Relaxed surfaces of TaNd4N5 (C2/m)

Miller indices refer to the conventional cell with roughly a = 11.8 Å, b = 3.5 Å, c = 8.7 Å, beta = 119.8°. A slab's termination, or an adsorbate's site, needn't be the most stable one. Unless it was free, the lattice is the bulk crystal's, which may come from another functional.

A (31-2) slab (25 N, 20 Nd and 5 Ta atoms), relaxed in r2SCAN with the first 10 atoms held:
50
Lattice="7.8352 0 0 0.0239 7.8606 0 0 0 25.8538" pbc="T T F"
N 5.375 7.081 12.721
Nd 0.055 0.002 12.893
N 2.488 0.505 12.881
Nd 4.768 1.591 12.905
N 7.135 2.406 12.927
Nd 1.667 3.222 12.949
Ta 3.229 6.336 12.927
N 3.947 4.307 12.973
Nd 6.38 4.811 12.961
N 1.083 5.592 13.133
Nd 4.855 1.513 7.931
Nd 1.58 3.063 7.919
N 7.175 1.943 7.97
N 3.961 3.954 7.956
Nd 6.315 4.914 8.008
N 0.713 5.906 8.039
Nd 3.091 6.302 7.96
N 2.022 0.691 8.058
Ta 0.103 0.048 8.355
N 5.644 7.114 8.361
N 7.804 0.039 10.298
N 4.82 1.305 10.341
N 1.618 3.191 10.295
Nd 3.994 3.947 10.438
N 6.275 5.034 10.407
Nd 2.43 0.837 10.488
Nd 7.092 2.455 10.47
Nd 0.925 5.549 10.537
N 3.438 6.382 10.533
Ta 5.384 7.066 10.458
N 3.021 6.29 15.321
Nd 5.534 7.124 15.317
Nd 2.44 0.866 15.416
Nd 7.178 2.358 15.384
Nd 4.005 3.975 15.366
Ta 1.075 5.606 15.396
N 0.183 7.639 15.446
N 1.614 3.507 15.513
N 4.817 1.621 15.558
N 6.466 4.774 15.556
Ta 6.332 4.764 17.498
N 0.815 5.559 17.493
N 4.413 4.122 17.796
N 5.746 6.766 17.815
Nd 0.144 7.759 17.846
N 2.474 0.858 17.898
Nd 4.855 1.75 17.935
N 7.095 2.87 17.884
Nd 1.58 3.299 17.923
Nd 3.367 6.371 17.893

A (101) slab (25 N, 20 Nd and 5 Ta atoms), relaxed in r2SCAN with the first 10 atoms held:
50
Lattice="3.4773 0 0 0 17.6956 0 0 0 26.1121" pbc="T T F"
N 0 7.056 12.725
N 0 0.34 13.029
Nd 1.739 5.306 13.019
Nd 1.739 8.861 13.033
Ta 1.739 1.815 13.056
N 0 3.291 13.083
N 0 10.663 13.056
Nd 1.739 12.465 13.079
Nd 1.739 16.02 13.093
N 0 14.27 13.387
Nd 1.739 1.776 8.096
Nd 1.739 5.388 8.098
Nd 1.739 8.965 8.139
Nd 1.739 15.848 8.087
N 0 17.654 8.089
N 0 3.612 8.176
N 0 10.924 8.175
N 0 13.763 8.214
N 0 7.204 8.456
Ta 1.739 12.375 8.453
N 1.739 12.338 10.355
N 1.739 5.638 10.48
N 1.739 8.613 10.518
N 1.739 15.93 10.476
Nd 0 0.048 10.593
Nd 0 3.628 10.625
Ta 0 7.116 10.554
Nd 0 10.501 10.638
Nd 0 14.211 10.678
N 1.739 1.868 10.796
N 1.739 1.763 15.316
Nd 0 7.115 15.434
Nd 0 0.003 15.487
Nd 0 3.582 15.519
Nd 0 10.826 15.474
N 1.739 5.396 15.636
N 1.739 12.713 15.594
Ta 0 14.211 15.558
N 1.739 15.688 15.632
N 1.739 8.988 15.757
Ta 1.739 8.951 17.659
N 0 14.122 17.656
N 0 0.018 17.936
N 0 7.563 17.898
N 0 10.402 17.937
Nd 1.739 1.854 18.016
N 0 3.672 18.023
Nd 1.739 5.478 18.025
Nd 1.739 12.361 17.973
Nd 1.739 15.938 18.014

A (100) slab (15 N, 12 Nd and 3 Ta atoms), relaxed in r2SCAN with the first 14 atoms held:
30
Lattice="3.4773 0 0 0 8.6711 0 0 0 31.7275" pbc="T T F"
N 1.739 6.942 12.591
Nd 1.739 2.913 12.826
Nd 0 5.675 13.835
N 0 1.646 14.07
Nd 1.739 8.661 14.851
N 1.739 4.06 15.041
Ta 0 2.835 15.864
N 0 7.171 15.864
N 1.739 1.61 16.687
Nd 1.739 5.68 16.876
N 0 4.024 17.658
Nd 0 8.666 17.893
Nd 1.739 2.757 18.901
N 1.739 7.399 19.136
Nd 0 6.024 8.093
N 1.739 4.711 8.947
Nd 0 2.93 9.718
N 0 6.78 10.153
N 1.739 1.564 10.786
Ta 1.739 5.729 10.936
N 0 4.423 11.623
Nd 0 8.632 11.558
N 0 1.247 20.104
Nd 0 5.709 20.17
Ta 1.739 8.612 20.792
N 1.739 4.106 20.942
N 0 7.562 21.575
Nd 0 2.74 22.009
N 1.739 0.959 22.78
Nd 0 8.317 23.635
